Relaxed structures from a DFT study of interstitial H in amorphous In-Zn oxide (In:Zn = 1:5)

They can include metastable forms and reference structures, such as a clean host or a free molecule. Learned potentials proposed many of the starting structures, and made any amorphous part.

A periodic cell (HIn12O78Zn60, charge -1), relaxed in HSE06:
151
Lattice="12.1805 0 0 0 12.1805 0 0 0 12.1805" pbc="T T T"
O 4.899 10.55 0.305
Zn 1.186 11.987 0.267
O 9.412 1.416 0.415
Zn 2.663 7.251 0.621
O 0.897 1.782 0.748
Zn 4.935 2.812 0.771
Zn 6.661 10.934 0.908
Zn 8.939 9.121 1.033
Zn 7.613 1.229 1.08
O 1.056 6.285 1.086
O 4.26 1.01 1.246
O 11.153 3.923 1.239
In 1.228 4.191 1.153
O 8.697 7.187 1.174
Zn 10.695 6.945 1.321
In 11.07 1.819 1.393
O 11.09 8.978 1.406
Zn 7.613 4.551 1.537
O 4.032 8.21 1.521
O 6.682 2.786 1.634
O 3.295 3.63 1.633
Zn 0.878 9.087 1.696
Zn 3.688 10.155 1.747
O 1.811 10.797 1.662
O 5.96 5.747 1.769
Zn 2.648 1.782 2.023
O 7.228 9.354 1.995
Zn 6.995 7.365 2.224
O 9.525 11.395 2.611
O 6.828 12.132 2.557
Zn 4.48 4.792 2.822
Zn 4.991 0.294 3.082
Zn 10.578 4.428 3.135
O 0.8 4.235 3.233
Zn 0.918 6.234 3.159
O 10.998 6.382 3.15
Zn 10.801 10.042 3.16
O 8.571 4.186 3.25
O 1.587 8.11 3.325
O 11.003 1.851 3.419
Zn 3.68 7.706 3.407
Zn 7.054 2.62 3.518
O 3.927 10.852 3.542
O 3.09 5.879 3.586
In 7.899 10.543 3.63
Zn 1.925 11.298 3.611
O 1.975 1.136 3.684
Zn 9.667 0.583 3.974
O 5.726 3.961 4.141
O 7.541 6.927 4.077
O 0.235 10.38 4.12
Zn 9.527 7.162 4.159
O 9.463 9.127 4.311
In 0.544 2.61 4.455
Zn 7.297 5.091 4.553
O 8.017 1.602 4.838
O 4.74 8.272 4.916
O 4.85 0.941 4.951
O 10.994 3.929 5.162
Zn 4.763 10.294 5.221
Zn 2.528 5.198 5.303
Zn 6.694 8.138 5.314
In 1.032 8.575 5.254
O 6.784 10.172 5.303
O 10.083 11.868 5.592
In 2.868 0.979 5.734
O 2.644 3.212 5.673
Zn 4.689 3.542 5.702
In 9.34 2.895 5.761
O 2.103 11.171 5.824
O 0.959 6.334 5.944
In 12.105 11.469 5.961
Zn 6.393 0.959 6.136
O 0.539 1.334 6.067
O 9.927 6.899 6.099
O 8.014 4.406 6.334
Zn 9.875 8.975 6.268
O 4.188 5.388 6.38
Zn 4.213 7.37 6.54
In 11.394 5.41 6.564
O 11.823 9.269 6.588
O 2.443 8.308 6.795
O 5.624 2.552 7.113
O 7.184 7.656 7.104
O 4.752 10.461 7.227
Zn 7.018 10.308 7.328
Zn 2.854 10.143 7.363
O 7.3 0.132 7.63
O 9.962 2.079 7.563
In 8.478 6.135 7.571
In 9.403 12.073 7.561
Zn 11.956 2.031 7.719
Zn 2.317 3.301 7.684
O 0.481 3.93 7.746
O 9.009 9.961 7.678
O 2.895 1.289 7.822
Zn 7.132 3.441 7.869
Zn 1.54 6.895 7.85
O 11.471 11.649 8.003
Zn 4.88 5.155 8.209
O 10.266 5.41 8.357
O 4.779 7.123 8.4
Zn 12.06 9.781 8.463
Zn 4.579 1.86 8.653
O 6.8 5.173 8.834
H 2.627 6.152 8.844
O 1.687 10.42 8.885
O 3.753 3.72 8.951
Zn 2.033 0.195 9.18
In 6.535 7.765 9.17
Zn 4.997 10.62 9.212
O 6.794 9.821 9.303
Zn 11.929 4.655 9.413
O 0.334 6.557 9.397
O 0.514 1.406 9.459
O 7.598 2.532 9.539
Zn 9.535 2.349 9.572
Zn 10.586 7.086 9.632
Zn 8.925 9.494 9.621
O 9.41 0.341 9.727
Zn 3.429 7.365 9.736
O 8.6 7.398 9.653
O 5.088 0.369 9.808
Zn 7.106 0.575 9.765
O 10.996 9.018 9.824
Zn 11.394 12.176 9.882
O 3.971 9.162 10.236
O 10.919 3.344 10.473
Zn 6.936 4.05 10.558
Zn 3.311 4.386 10.723
Zn 2.239 9.929 10.726
Zn 0.537 2.485 10.985
O 2.525 11.892 11.051
O 1.471 4.128 11.239
Zn 0.512 6.865 11.337
O 6.298 7.371 11.303
O 5.186 3.988 11.44
O 3.537 6.29 11.365
Zn 8.262 6.752 11.505
Zn 4.371 0.067 11.647
O 10.777 6.397 11.601
O 9.149 9.995 11.556
Zn 9.223 11.92 11.64
O 7.185 0.065 11.74
Zn 11.209 9.669 11.653
O 11.634 11.578 11.68
Zn 10.153 4.497 11.844
O 8.208 4.78 11.858
O 1.314 8.634 11.878
Zn 5.074 8.752 11.861
Zn 5.309 5.869 12.13

A periodic cell (HIn12O78Zn60, charge -1), relaxed in r2SCAN:
151
Lattice="12.1805 0 0 0 12.1805 0 0 0 12.1805" pbc="T T T"
O 9.4 1.419 0.34
O 4.903 10.54 0.33
Zn 1.147 11.908 0.252
O 0.859 1.651 0.828
Zn 4.935 2.729 0.768
Zn 6.661 10.933 0.909
Zn 7.619 1.234 1.038
Zn 8.906 9.088 0.969
O 8.588 7.164 1.145
O 4.25 0.938 1.233
O 1.084 6.216 1.224
Zn 2.94 6.7 1.223
O 11.177 3.83 1.335
In 1.236 4.093 1.285
Zn 10.555 6.955 1.355
O 11.026 8.95 1.434
In 11.021 1.674 1.455
Zn 7.629 4.525 1.538
O 4.123 8.178 1.534
Zn 0.9 9.041 1.628
O 6.674 2.759 1.657
O 3.357 3.545 1.709
O 6.006 5.705 1.74
Zn 3.669 10.11 1.736
O 1.823 10.782 1.657
Zn 2.641 1.697 2.016
O 7.25 9.375 2.001
Zn 6.925 7.382 2.225
O 9.602 11.524 2.611
O 6.863 12.158 2.554
Zn 4.621 4.687 2.803
Zn 5.009 0.263 3.054
O 10.859 6.314 3.131
Zn 10.818 10.074 3.079
Zn 10.472 4.344 3.159
O 1.65 8.131 3.21
O 8.514 4.15 3.281
O 3.291 5.961 3.317
Zn 0.676 6.292 3.271
O 0.989 4.28 3.365
O 10.931 1.931 3.485
Zn 7.073 2.559 3.54
Zn 3.748 7.835 3.487
O 3.945 10.823 3.531
In 7.957 10.586 3.619
Zn 1.933 11.294 3.593
O 1.934 1.133 3.684
Zn 9.639 0.625 4.072
O 7.515 6.93 4.074
O 0.224 10.398 4.089
O 5.77 3.92 4.196
Zn 9.477 7.182 4.165
O 9.488 9.15 4.263
In 0.513 2.64 4.491
Zn 7.292 5.102 4.595
O 4.897 0.883 4.938
O 8.021 1.62 4.933
Zn 2.531 5.182 4.986
O 4.807 8.313 4.972
In 1.007 8.584 5.139
O 10.983 4.014 5.177
Zn 4.845 10.342 5.199
Zn 6.739 8.164 5.334
O 6.849 10.189 5.314
O 0.91 6.386 5.37
O 2.654 3.218 5.638
O 10.046 11.792 5.617
In 2.9 1.034 5.68
Zn 4.678 3.581 5.729
In 9.355 2.957 5.837
O 2.095 11.262 5.752
In 12.102 11.475 5.944
O 0.483 1.345 6.08
O 9.925 6.966 6.098
Zn 6.389 0.957 6.18
Zn 9.889 9.049 6.217
O 4.076 5.398 6.322
O 8.009 4.461 6.401
In 11.543 5.569 6.497
Zn 4.177 7.336 6.535
O 2.539 8.479 6.55
O 11.841 9.283 6.553
O 5.583 2.559 7.137
O 7.016 7.531 7.118
Zn 2.949 10.332 7.211
O 4.835 10.541 7.232
Zn 6.988 10.297 7.357
O 9.963 2.083 7.624
Zn 2.3 3.328 7.631
O 0.475 3.958 7.65
In 8.534 6.204 7.604
In 9.38 12.06 7.587
O 7.275 0.126 7.683
Zn 11.947 2.024 7.727
O 8.985 9.924 7.674
O 2.873 1.277 7.797
Zn 7.083 3.486 7.887
O 11.472 11.628 8.02
Zn 4.778 5.129 8.195
O 10.415 5.534 8.342
Zn 1.843 8.088 8.268
Zn 11.972 9.772 8.442
O 4.494 7.044 8.507
Zn 4.537 1.849 8.671
O 1.716 10.319 8.763
O 6.688 5.19 8.886
O 3.67 3.72 8.962
Zn 2.02 0.164 9.142
In 6.385 7.639 9.171
Zn 11.791 4.407 9.323
H 1.13 6.454 9.306
O 6.761 9.707 9.291
Zn 4.995 10.58 9.266
O 0.513 1.402 9.453
O 7.567 2.519 9.527
O 8.564 7.306 9.616
Zn 8.872 9.379 9.593
O 9.394 0.298 9.734
Zn 9.484 2.284 9.665
Zn 10.638 6.98 9.748
O 5.048 0.356 9.821
Zn 7.067 0.558 9.766
O 10.984 8.876 9.756
O 0.443 6.067 9.897
Zn 11.384 12.176 9.891
Zn 3.261 7.345 10.002
O 3.998 9.181 10.318
O 10.89 3.251 10.548
Zn 6.931 4.026 10.569
Zn 2.198 9.848 10.693
Zn 3.312 4.285 10.794
O 2.464 11.822 10.998
Zn 0.544 2.38 11.059
O 6.264 7.315 11.302
O 1.583 3.889 11.435
O 5.19 3.907 11.444
O 3.474 6.188 11.532
Zn 8.235 6.689 11.475
O 9.188 9.927 11.491
Zn 4.307 0.005 11.635
Zn 0.559 6.861 11.645
Zn 11.27 9.588 11.601
Zn 9.239 11.853 11.641
O 7.199 0.028 11.72
O 10.736 6.365 11.69
O 11.57 11.555 11.68
O 1.017 8.775 11.827
Zn 10.194 4.444 11.938
O 8.235 4.715 11.859
Zn 5.063 8.705 11.933
Zn 5.338 5.792 12.102

A periodic cell (HIn12O78Zn60, charge -1), relaxed in r2SCAN:
151
Lattice="12.1805 0 0 0 12.1805 0 0 0 12.1805" pbc="T T T"
O 4.884 10.572 0.292
Zn 1.159 11.951 0.266
O 9.422 1.424 0.366
Zn 2.703 7.247 0.544
O 0.862 1.696 0.828
Zn 4.924 2.814 0.79
Zn 8.82 9.111 0.937
Zn 6.619 10.992 0.932
Zn 7.62 1.287 1.028
O 1.159 6.239 1.137
O 4.265 0.997 1.242
In 1.256 4.13 1.218
O 8.578 7.202 1.198
O 11.162 3.898 1.287
Zn 10.531 6.982 1.43
O 11.065 8.975 1.389
In 11.029 1.774 1.477
O 4.067 8.214 1.455
O 6.686 2.813 1.637
Zn 7.592 4.604 1.579
O 3.322 3.586 1.725
Zn 0.877 9.126 1.675
O 1.843 10.822 1.671
O 5.922 5.775 1.764
Zn 3.707 10.153 1.758
Zn 2.646 1.729 2.034
O 7.207 9.412 2.013
Zn 6.902 7.414 2.268
O 6.849 0.025 2.558
O 9.589 11.516 2.603
Zn 4.501 4.782 2.84
Zn 5.009 0.342 3.096
Zn 10.8 10.076 3.084
Zn 10.599 4.43 3.172
Zn 0.966 6.26 3.174
O 11.025 6.402 3.184
O 1.647 8.141 3.21
O 8.584 4.195 3.271
O 0.805 4.276 3.281
Zn 3.74 7.708 3.351
O 10.971 1.936 3.514
Zn 7.086 2.603 3.517
O 3.96 10.887 3.546
O 3.123 5.903 3.575
In 7.948 10.628 3.616
Zn 1.941 11.335 3.605
O 1.963 1.157 3.713
Zn 9.674 0.627 4.058
O 5.768 3.964 4.143
O 7.607 6.921 4.064
O 0.224 10.429 4.07
Zn 9.56 7.179 4.186
O 9.486 9.158 4.28
In 0.564 2.668 4.524
Zn 7.306 5.107 4.586
O 4.949 8.254 4.746
O 4.877 1.059 4.939
O 8.025 1.627 4.893
In 1.075 8.664 5.115
O 11.015 4.021 5.218
Zn 4.809 10.233 5.179
Zn 2.583 5.219 5.289
Zn 6.883 8.225 5.269
O 6.844 10.234 5.306
O 10.06 11.795 5.609
In 2.89 0.996 5.734
O 2.626 3.238 5.682
Zn 4.715 3.496 5.679
In 9.362 2.957 5.795
O 2.101 11.206 5.795
O 1.035 6.422 5.85
In 12.111 11.475 5.968
O 0.512 1.34 6.103
O 9.93 6.967 6.14
Zn 6.401 0.972 6.165
Zn 9.931 9.05 6.236
O 4.262 5.37 6.337
O 8.017 4.453 6.387
Zn 4.492 7.339 6.399
O 2.727 8.435 6.382
In 11.484 5.532 6.587
O 11.892 9.261 6.551
O 5.624 2.564 7.149
O 7.013 7.576 7.076
O 4.809 10.514 7.186
Zn 2.911 10.161 7.296
Zn 6.974 10.318 7.342
O 9.945 2.077 7.603
In 8.486 6.199 7.606
Zn 1.885 7.16 7.57
In 9.387 12.056 7.579
O 7.282 0.136 7.668
Zn 11.927 2.026 7.737
Zn 2.291 3.305 7.687
O 0.462 3.933 7.73
O 8.98 9.921 7.666
O 2.89 1.306 7.827
Zn 7.126 3.478 7.9
O 11.457 11.572 8.022
Zn 4.85 5.141 8.206
O 10.339 5.495 8.398
O 4.613 7.092 8.376
Zn 12.117 9.708 8.447
Zn 4.569 1.879 8.675
O 1.736 10.414 8.815
O 3.713 3.742 8.945
O 6.753 5.207 8.884
Zn 2.022 0.189 9.153
In 6.409 7.707 9.18
Zn 4.975 10.628 9.214
H 1.083 6.5 9.327
O 6.758 9.774 9.295
Zn 11.81 4.438 9.399
O 0.485 1.388 9.458
Zn 9.491 2.289 9.649
O 7.568 2.536 9.565
O 8.56 7.376 9.614
Zn 3.17 7.454 9.612
Zn 8.88 9.435 9.581
O 9.393 0.299 9.736
Zn 10.583 7.018 9.71
O 5.063 0.375 9.816
Zn 7.083 0.564 9.768
O 11.069 8.892 9.796
O 0.346 6.169 9.906
Zn 11.391 12.125 9.876
O 3.978 9.181 10.215
O 10.872 3.255 10.569
Zn 6.902 4.053 10.592
Zn 3.3 4.378 10.734
Zn 2.225 9.91 10.688
O 2.483 11.879 11.029
Zn 0.537 2.379 11.052
O 3.508 6.324 11.217
O 6.297 7.374 11.314
O 1.571 3.92 11.356
O 5.157 4.003 11.468
Zn 8.25 6.727 11.496
O 9.173 9.953 11.484
Zn 4.319 0.076 11.639
Zn 11.223 9.604 11.619
O 7.206 0.057 11.734
O 10.605 6.417 11.713
Zn 0.349 6.892 11.671
O 11.611 11.523 11.669
Zn 9.242 11.884 11.653
Zn 5.076 8.778 11.825
Zn 10.121 4.45 11.928
O 8.186 4.765 11.885
O 1.277 8.663 11.899
Zn 5.256 5.903 12.114

A periodic cell (HIn12O78Zn60, charge -1), relaxed in HSE06:
151
Lattice="12.1805 0 0 0 12.1805 0 0 0 12.1805" pbc="T T T"
O 4.887 10.568 0.291
Zn 1.15 11.95 0.266
O 9.441 1.401 0.405
Zn 2.699 7.252 0.543
O 0.855 1.692 0.828
Zn 4.93 2.815 0.805
Zn 8.84 9.123 0.948
Zn 6.612 10.996 0.935
Zn 7.635 1.266 1.054
O 1.157 6.239 1.142
O 4.26 0.998 1.24
In 1.272 4.146 1.23
O 8.585 7.212 1.185
O 11.173 3.91 1.286
Zn 10.53 6.991 1.429
O 11.058 8.983 1.397
In 11.043 1.808 1.476
O 4.056 8.218 1.462
O 6.693 2.797 1.646
Zn 7.579 4.592 1.568
O 3.327 3.59 1.734
Zn 0.87 9.129 1.674
O 1.834 10.822 1.672
O 5.923 5.776 1.76
Zn 3.699 10.158 1.75
Zn 2.643 1.736 2.026
O 7.215 9.41 2.006
Zn 6.925 7.406 2.264
O 6.841 0.007 2.57
O 9.559 11.491 2.631
Zn 4.505 4.793 2.849
Zn 5.002 0.33 3.102
Zn 10.792 10.076 3.109
Zn 10.591 4.43 3.174
Zn 0.948 6.26 3.175
O 11.013 6.396 3.182
O 1.626 8.143 3.219
O 8.579 4.202 3.263
O 0.812 4.261 3.284
Zn 3.72 7.712 3.357
O 10.975 1.929 3.502
Zn 7.095 2.632 3.53
O 3.954 10.875 3.546
O 3.116 5.904 3.575
In 7.93 10.603 3.614
Zn 1.941 11.339 3.607
O 1.968 1.162 3.711
Zn 9.674 0.623 4.055
O 7.608 6.922 4.065
O 0.225 10.43 4.08
O 5.77 3.979 4.159
Zn 9.56 7.183 4.197
O 9.48 9.155 4.294
In 0.556 2.649 4.508
Zn 7.322 5.108 4.591
O 4.939 8.242 4.756
O 4.87 1.044 4.947
O 8.041 1.645 4.896
In 1.056 8.665 5.112
O 11.007 4.007 5.217
Zn 4.811 10.222 5.18
Zn 2.564 5.208 5.276
Zn 6.866 8.207 5.28
O 6.843 10.219 5.301
O 10.081 11.822 5.62
In 2.889 1.004 5.73
O 2.634 3.229 5.679
Zn 4.71 3.51 5.689
In 9.368 2.952 5.813
O 1.01 6.417 5.831
O 2.095 11.229 5.794
In 12.116 11.481 5.97
O 0.512 1.345 6.088
O 9.937 6.957 6.143
Zn 6.406 0.982 6.162
Zn 9.935 9.045 6.245
O 4.226 5.374 6.35
O 8.038 4.451 6.395
Zn 4.453 7.339 6.404
O 2.701 8.439 6.365
O 11.894 9.266 6.546
In 11.478 5.52 6.569
O 5.629 2.568 7.148
O 7.046 7.568 7.084
O 4.798 10.505 7.186
Zn 2.896 10.163 7.28
Zn 6.985 10.325 7.338
O 9.952 2.076 7.603
In 8.498 6.195 7.606
Zn 1.862 7.157 7.556
In 9.396 12.054 7.58
O 7.299 0.137 7.658
Zn 11.936 2.021 7.726
Zn 2.297 3.308 7.681
O 0.461 3.932 7.716
O 8.991 9.933 7.669
O 2.888 1.306 7.818
Zn 7.124 3.483 7.902
O 11.464 11.581 8.016
Zn 4.844 5.152 8.21
O 10.348 5.503 8.38
O 4.63 7.102 8.377
Zn 12.117 9.715 8.443
Zn 4.564 1.876 8.666
O 1.736 10.422 8.811
O 3.713 3.744 8.949
O 6.755 5.203 8.878
Zn 2.014 0.195 9.152
In 6.423 7.702 9.169
Zn 4.983 10.619 9.204
H 1.076 6.485 9.336
O 6.76 9.758 9.281
Zn 11.797 4.439 9.373
O 0.486 1.402 9.461
Zn 9.494 2.29 9.636
O 7.572 2.539 9.564
O 8.563 7.365 9.609
Zn 3.182 7.451 9.612
Zn 8.879 9.425 9.579
O 9.402 0.306 9.731
Zn 10.588 7.015 9.713
O 5.068 0.373 9.814
Zn 7.083 0.573 9.777
O 11.075 8.886 9.79
O 0.351 6.151 9.912
Zn 11.392 12.142 9.869
O 3.972 9.185 10.215
O 10.872 3.265 10.562
Zn 6.906 4.052 10.589
Zn 3.308 4.379 10.74
Zn 2.224 9.917 10.682
O 2.477 11.883 11.03
Zn 0.536 2.396 11.056
O 3.511 6.325 11.226
O 6.293 7.374 11.297
O 1.592 3.91 11.388
O 5.166 4 11.475
Zn 8.241 6.725 11.494
O 9.173 9.951 11.481
Zn 4.312 0.067 11.637
Zn 11.212 9.608 11.611
Zn 9.248 11.887 11.644
O 7.221 0.058 11.742
O 10.615 6.422 11.713
Zn 0.356 6.891 11.667
O 11.618 11.514 11.65
Zn 5.063 8.773 11.819
Zn 10.133 4.463 11.923
O 8.192 4.764 11.883
O 1.28 8.659 11.9
Zn 5.261 5.902 12.108
